Relaxed structures: Li2CrOF5

In Li2CrOF5, every F atom was replaced by Cl or Br. Each began in the structure of Li2CrOF5, and the atoms and the lattice relaxed within its symmetry.

Li2CrOF5 (Cm), spin-polarized, relaxed in HSE06:
{"group": "Cm", "cell": {"a": 5.056, "b": 8.916, "c": 4.824, "beta": 109.16}, "sites": [["Cr", "2a", 0.4807, 0, 0.5221], ["F", "2a", 0.2311, 0, 0.7761], ["F", "4b", 0.1771, 0.3523, 0.795], ["F", "4b", 0.2445, 0.1429, 0.3154], ["Li", "4b", 0.0762, 0.1629, 0.9042], ["O", "2a", 0.1875, 0.5, 0.3543]]}

Li2CrOF5 (Cm), spin-polarized, relaxed in revPBE0:
{"group": "Cm", "cell": {"a": 5.147, "b": 9.046, "c": 4.912, "beta": 109.91}, "sites": [["Cr", "2a", 0.4794, 0, 0.5239], ["F", "2a", 0.233, 0, 0.7742], ["F", "4b", 0.1764, 0.3531, 0.7941], ["F", "4b", 0.245, 0.141, 0.3156], ["Li", "4b", 0.0784, 0.1623, 0.9019], ["O", "2a", 0.1828, 0.5, 0.3605]]}

Li2CrOCl5 (Cm), spin-polarized, relaxed in PBEsol:
{"group": "Cm", "cell": {"a": 6.625, "b": 10.889, "c": 6.086, "beta": 116.53}, "sites": [["Cl", "2a", 0.2394, 0.5, 0.2057], ["Cl", "4b", 0.2633, 0.3513, 0.6795], ["Cl", "4b", 0.3009, 0.1438, 0.1891], ["Cr", "2a", 0.018, 0.5, 0.4852], ["Li", "4b", 0.4213, 0.3412, 0.1312], ["O", "2a", 0.3769, 0, 0.628]]}

Li2CrOCl5 (Cm), spin-polarized, relaxed in r2SCAN:
{"group": "Cm", "cell": {"a": 6.638, "b": 10.906, "c": 6.184, "beta": 116.11}, "sites": [["Cl", "2a", 0.2506, 0.5, 0.2134], ["Cl", "4b", 0.2608, 0.3506, 0.6809], ["Cl", "4b", 0.3029, 0.1449, 0.1939], ["Cr", "2a", 0.0158, 0.5, 0.4868], ["Li", "4b", 0.4192, 0.3413, 0.1221], ["O", "2a", 0.3729, 0, 0.6245]]}

Li2CrOBr5 (Cm), spin-polarized, relaxed in PBEsol:
{"group": "Cm", "cell": {"a": 7.184, "b": 11.492, "c": 6.436, "beta": 118.0}, "sites": [["Br", "2a", 0.278, 0, 0.8106], ["Br", "4b", 0.2067, 0.356, 0.8184], ["Br", "4b", 0.2348, 0.1518, 0.3204], ["Cr", "2a", 0.4814, 0, 0.5135], ["Li", "4b", 0.0741, 0.1572, 0.8539], ["O", "2a", 0.1042, 0.5, 0.3721]]}

Li2CrOBr5 (Cm), spin-polarized, relaxed in r2SCAN:
{"group": "Cm", "cell": {"a": 7.272, "b": 11.481, "c": 6.675, "beta": 118.26}, "sites": [["Br", "2a", 0.2616, 0, 0.8004], ["Br", "4b", 0.2028, 0.3543, 0.8066], ["Br", "4b", 0.2372, 0.152, 0.3196], ["Cr", "2a", 0.4864, 0, 0.5089], ["Li", "4b", 0.0794, 0.1561, 0.8727], ["O", "2a", 0.1078, 0.5, 0.3745]]}

Li2CrOBr5 (Cm), spin-polarized, relaxed in revPBE0 (doubtful: it relaxed to a cell whose proportions differ from the given one's by over 8%):
{"group": "Cm", "cell": {"a": 8.324, "b": 11.453, "c": 7.267, "beta": 123.02}, "sites": [["Br", "2a", 0.091, 0.5, 0.7613], ["Br", "4b", 0.0573, 0.1476, 0.3249], ["Br", "4b", 0.0926, 0.1446, 0.8019], ["Cr", "2a", 0.4899, 0.5, 0.5069], ["Li", "4b", 0.3159, 0.3456, 0.8854], ["O", "2a", 0.2744, 0.5, 0.389]]}
